Relaxed surfaces of Sc2TeSe2 (Fddd)

Miller indices refer to the conventional cell with roughly a = 11.1 Å, b = 7.8 Å, c = 23.4 Å. A slab's termination, or an adsorbate's site, needn't be the most stable one. Unless it was free, the lattice is the bulk crystal's, which may come from another functional.

A (013) slab (32 Sc, 32 Se and 16 Te atoms), relaxed in r2SCAN+rVV10:
80
Lattice="11.2845 0 0 0 16.1926 0 0 0 23.2298" pbc="T T F"
Te 9.899 1.246 6.868
Te 7.027 9.342 6.868
Se 1.213 3.98 7.144
Se 4.429 12.076 7.144
Te 4.255 1.383 7.217
Te 1.387 9.48 7.217
Se 7.259 3.928 7.507
Se 10.031 6.698 7.514
Se 4.086 6.831 7.513
Se 9.668 12.024 7.507
Se 6.895 14.794 7.514
Se 1.556 14.927 7.513
Sc 7.158 1.337 7.622
Sc 1.471 6.554 7.591
Sc 9.768 9.433 7.622
Sc 4.171 14.651 7.591
Sc 1.362 1.379 7.67
Sc 9.902 3.984 7.672
Sc 4.28 9.475 7.67
Sc 7.025 12.08 7.672
Sc 7.071 4.019 10.134
Sc 4.263 6.717 10.134
Te 7.078 6.917 10.133
Sc 9.855 12.116 10.134
Sc 1.379 14.814 10.134
Te 9.849 15.013 10.133
Se 6.94 1.31 10.211
Sc 4.235 1.429 10.224
Sc 9.872 6.723 10.224
Se 9.986 9.407 10.211
Sc 1.407 9.526 10.224
Sc 7.055 14.82 10.224
Se 1.527 1.35 10.27
Se 4.369 4.048 10.324
Se 9.791 4.033 10.296
Se 4.115 9.446 10.27
Se 1.273 12.144 10.324
Se 7.135 12.13 10.296
Te 1.421 6.63 10.382
Te 4.222 14.726 10.382
Te 1.421 4.136 12.847
Te 4.222 12.232 12.847
Se 4.369 6.718 12.906
Se 9.791 6.732 12.934
Se 1.273 14.814 12.906
Se 7.135 14.829 12.934
Sc 1.407 1.24 13.005
Se 4.115 1.32 12.959
Se 9.986 1.359 13.019
Sc 9.872 4.042 13.006
Sc 4.235 9.336 13.005
Se 1.527 9.416 12.959
Se 6.94 9.455 13.019
Sc 7.055 12.138 13.006
Te 7.078 3.849 13.097
Sc 4.263 4.048 13.096
Sc 7.071 6.746 13.096
Te 9.849 11.945 13.097
Sc 1.379 12.145 13.096
Sc 9.855 14.843 13.096
Sc 4.28 1.29 15.56
Sc 9.768 1.333 15.608
Sc 1.471 4.211 15.639
Sc 9.902 6.782 15.558
Sc 1.362 9.387 15.56
Sc 7.158 9.429 15.608
Sc 4.171 12.308 15.639
Sc 7.025 14.878 15.558
Se 4.086 3.935 15.717
Se 10.031 4.068 15.715
Se 7.259 6.838 15.723
Se 1.556 12.031 15.717
Se 6.895 12.164 15.715
Se 9.668 14.934 15.723
Te 1.387 1.286 16.013
Te 4.255 9.382 16.013
Se 1.213 6.786 16.085
Se 4.429 14.882 16.085
Te 7.027 1.424 16.362
Te 9.899 9.52 16.362

A (100) slab (16 Sc, 16 Se and 8 Te atoms), relaxed in r2SCAN+rVV10:
40
Lattice="7.6416 0 0 -3.8208 11.4374 0 0 0 23.605" pbc="T T F"
Se 2.764 1.061 7.079
Se 2.967 4.657 7.079
Te -0.892 8.539 7.332
Te 2.802 8.617 7.332
Se 6.74 1.044 7.619
Se -1.009 4.675 7.619
Sc 4.682 2.783 7.675
Sc 1.049 2.935 7.675
Sc 4.705 6.566 7.677
Sc -2.794 10.59 7.677
Sc -0.925 8.583 10.18
Sc 2.835 8.573 10.18
Se 4.772 6.693 10.283
Se -2.861 10.463 10.283
Sc 6.684 0.888 10.38
Sc -0.953 4.831 10.38
Te 1.117 2.864 10.462
Te 4.615 2.854 10.462
Se 0.948 6.697 10.489
Se 0.962 10.459 10.489
Se 6.68 0.978 13.116
Se -0.948 4.741 13.116
Te -1.117 8.573 13.143
Te 3.027 8.583 13.143
Sc 0.953 6.607 13.225
Sc 0.958 10.549 13.225
Se 2.861 0.975 13.322
Se 2.87 4.744 13.322
Sc 0.925 2.854 13.425
Sc 4.806 2.864 13.425
Sc 2.794 0.848 15.928
Sc 2.937 4.871 15.928
Sc -1.049 8.502 15.93
Sc 2.96 8.654 15.93
Se 1.009 6.763 15.986
Se 0.902 10.394 15.986
Te 4.84 2.821 16.273
Te 0.892 2.898 16.273
Se 4.675 6.78 16.526
Se -2.764 10.376 16.526

A (111) slab (16 Sc, 16 Se and 8 Te atoms), relaxed in r2SCAN+rVV10:
40
Lattice="6.8142 0 0 -2.1424 11.8669 0 0 0 27.7337" pbc="T T F"
Se -0.454 5.704 7.294
Te -1.574 9.467 8.143
Sc -0.352 3.735 8.757
Se 1.9 11.302 8.984
Sc -0.659 7.122 9.405
Se 0.582 1.403 9.501
Te 3.895 3.314 9.758
Sc 3.157 9.281 10.03
Sc -0.341 10.962 10.299
Se 0.546 5.032 10.778
Sc 5.08 0.878 10.91
Se 4.078 6.931 11.027
Te 0.757 8.586 11.471
Sc 1.691 2.739 11.579
Se 4.256 10.607 11.942
Sc 5.068 4.67 12.117
Se 2.867 0.52 12.444
Sc 5.177 8.373 13.109
Te 6.23 2.259 13.21
Se 2.877 4.111 13.567
Se -0.735 6.069 14.166
Te 2.727 7.921 14.524
Sc 3.779 1.807 14.625
Se -0.725 9.66 15.29
Sc 3.889 5.51 15.617
Se 2.558 11.44 15.791
Sc 0.451 7.441 16.154
Te 1.385 1.594 16.263
Se 4.878 3.249 16.707
Sc 3.876 9.303 16.824
Se 1.597 5.149 16.956
Sc 0.341 11.084 17.435
Sc 5.8 0.899 17.704
Te 5.062 6.866 17.975
Se 1.56 8.777 18.232
Sc 2.802 3.059 18.329
Se -1.9 10.745 18.75
Sc 2.495 6.445 18.977
Te 3.717 0.713 19.591
Se 2.597 4.476 20.44

A (013) slab (48 Sc, 48 Se and 24 Te atoms), relaxed in r2SCAN+rVV10 with the first 40 atoms held:
120
Lattice="11.2845 0 0 0 16.1926 0 0 0 28.6273" pbc="T T F"
Te 1.411 4.147 12.848
Te 4.232 12.244 12.848
Sc 1.411 1.28 12.913
Sc 9.874 4.016 12.95
Se 4.353 6.714 12.931
Se 9.753 6.696 12.949
Sc 4.232 9.377 12.913
Sc 7.053 12.112 12.95
Se 1.29 14.81 12.931
Se 7.174 14.793 12.949
Se 9.995 1.347 12.997
Se 4.111 1.365 12.98
Sc 4.232 4.045 12.979
Sc 7.053 6.781 13.016
Se 6.932 9.443 12.997
Se 1.531 9.461 12.98
Sc 1.411 12.141 12.979
Sc 9.874 14.877 13.016
Te 7.053 3.914 13.081
Te 9.874 12.01 13.081
Te 7.053 1.443 15.546
Te 9.874 9.539 15.546
Sc 4.232 1.311 15.649
Se 4.111 3.992 15.648
Se 9.995 4.009 15.63
Sc 9.874 6.672 15.612
Sc 1.411 9.408 15.649
Se 1.531 12.088 15.648
Se 6.932 12.106 15.63
Sc 7.053 14.768 15.612
Sc 9.874 1.34 15.678
Sc 1.411 4.076 15.715
Se 1.29 6.739 15.696
Se 7.174 6.756 15.678
Sc 7.053 9.437 15.678
Sc 4.232 12.172 15.715
Se 4.353 14.835 15.696
Se 9.753 14.853 15.678
Te 1.411 1.209 15.78
Te 4.232 9.305 15.78
Te 9.903 1.241 6.831
Te 7.024 9.338 6.831
Se 1.214 3.98 7.121
Se 4.429 12.077 7.121
Te 4.271 1.374 7.205
Te 1.371 9.471 7.205
Se 7.257 3.918 7.485
Se 10.021 6.693 7.518
Se 4.074 6.816 7.505
Se 9.67 12.015 7.485
Se 6.906 14.789 7.518
Se 1.569 14.913 7.505
Sc 7.166 1.324 7.616
Sc 1.379 1.367 7.613
Sc 9.902 3.979 7.638
Sc 1.459 6.552 7.588
Sc 9.761 9.42 7.616
Sc 4.264 9.463 7.613
Sc 7.024 12.075 7.638
Sc 4.183 14.648 7.588
Sc 7.07 4.018 10.107
Sc 4.248 6.728 10.131
Te 7.065 6.92 10.083
Sc 9.857 12.114 10.107
Sc 1.394 14.824 10.131
Te 9.862 15.016 10.083
Se 6.948 1.31 10.209
Se 1.536 1.354 10.204
Sc 4.24 1.42 10.243
Sc 9.861 6.717 10.236
Se 9.979 9.407 10.209
Sc 1.402 9.517 10.243
Se 4.106 9.45 10.204
Sc 7.066 14.813 10.236
Se 9.787 4.024 10.258
Se 4.362 4.051 10.266
Se 1.281 12.147 10.266
Se 7.14 12.12 10.258
Te 1.408 6.631 10.387
Te 4.234 14.728 10.387
Te 4.234 6.821 18.24
Te 1.408 14.918 18.24
Se 4.362 1.306 18.362
Se 9.787 1.332 18.37
Sc 4.24 3.936 18.385
Se 1.536 4.003 18.423
Se 6.948 4.046 18.419
Sc 7.066 6.736 18.391
Se 1.281 9.402 18.362
Se 7.14 9.429 18.37
Sc 1.402 12.032 18.385
Se 4.106 12.099 18.423
Se 9.979 12.142 18.419
Sc 9.861 14.832 18.391
Sc 7.07 1.338 18.52
Te 9.862 6.533 18.544
Sc 1.394 6.725 18.496
Sc 9.857 9.435 18.52
Te 7.065 14.629 18.544
Sc 4.248 14.821 18.496
Sc 9.902 1.378 20.99
Sc 1.379 3.989 21.014
Sc 7.166 4.032 21.011
Sc 4.183 6.901 21.04
Sc 7.024 9.474 20.99
Sc 4.264 12.086 21.014
Sc 9.761 12.129 21.011
Sc 1.459 14.997 21.04
Se 7.257 1.438 21.142
Se 1.569 6.636 21.122
Se 6.906 6.76 21.11
Se 9.67 9.534 21.142
Se 4.074 14.733 21.122
Se 10.021 14.856 21.11
Te 4.271 3.982 21.422
Te 1.371 12.078 21.422
Se 1.214 1.376 21.507
Se 4.429 9.472 21.507
Te 9.903 4.115 21.797
Te 7.024 12.211 21.797
